Relaxed crystal structures

Cu3Fe5S8 (Pmc21), relaxed in r2SCAN:
{"group": "Pmc2_1", "cell": {"a": 14.712, "b": 6.418, "c": 6.197}, "sites": [["Cu", "2a", 0, 0.3309, 0.12], ["Cu", "4c", 0.3768, 0.1697, 0.88], ["Fe", "4c", 0.1234, 0.8329, 0.1332], ["Fe", "4c", 0.2523, 0.667, 0.868], ["Fe", "2b", 0.5, 0.6674, 0.8736], ["S", "2a", 0, 0.6606, 0.2543], ["S", "4c", 0.1238, 0.1612, 0.2637], ["S", "4c", 0.2519, 0.3387, 0.7377], ["S", "4c", 0.3762, 0.838, 0.7473], ["S", "2b", 0.5, 0.34, 0.738]]}

CuFe2S3 (Cc), relaxed in r2SCAN:
{"group": "Cc", "cell": {"a": 11.119, "b": 6.455, "c": 6.277, "beta": 92.19}, "sites": [["Cu", "4a", 0.243, 0.3301, 0.135], ["Fe", "4a", 0.0837, 0.8337, 0.1427], ["Fe", "4a", 0.9142, 0.669, 0.8683], ["S", "4a", 0.2452, 0.6566, 0.2709], ["S", "4a", 0.0838, 0.1584, 0.2767], ["S", "4a", 0.9164, 0.3445, 0.7359]]}

CuFeS2 (P41212), relaxed in r2SCAN:
{"group": "P4_12_12", "cell": {"a": 6.319, "c": 7.474}, "sites": [["Fe", "4a", 0.1593, 0.1593, 0], ["Cu", "4a", 0.8487, 0.8487, 0], ["S", "8b", 0.3031, 0.2928, 0.7498]]}

CuCo2S3 (Cc), relaxed in r2SCAN:
{"group": "Cc", "cell": {"a": 11.034, "b": 6.302, "c": 6.137, "beta": 89.58}, "sites": [["Cu", "4a", 0.243, 0.3339, 0.135], ["Co", "4a", 0.0828, 0.8293, 0.1422], ["Co", "4a", 0.9134, 0.6719, 0.8608], ["S", "4a", 0.2442, 0.6683, 0.2646], ["S", "4a", 0.0819, 0.156, 0.2779], ["S", "4a", 0.9162, 0.345, 0.7268]]}
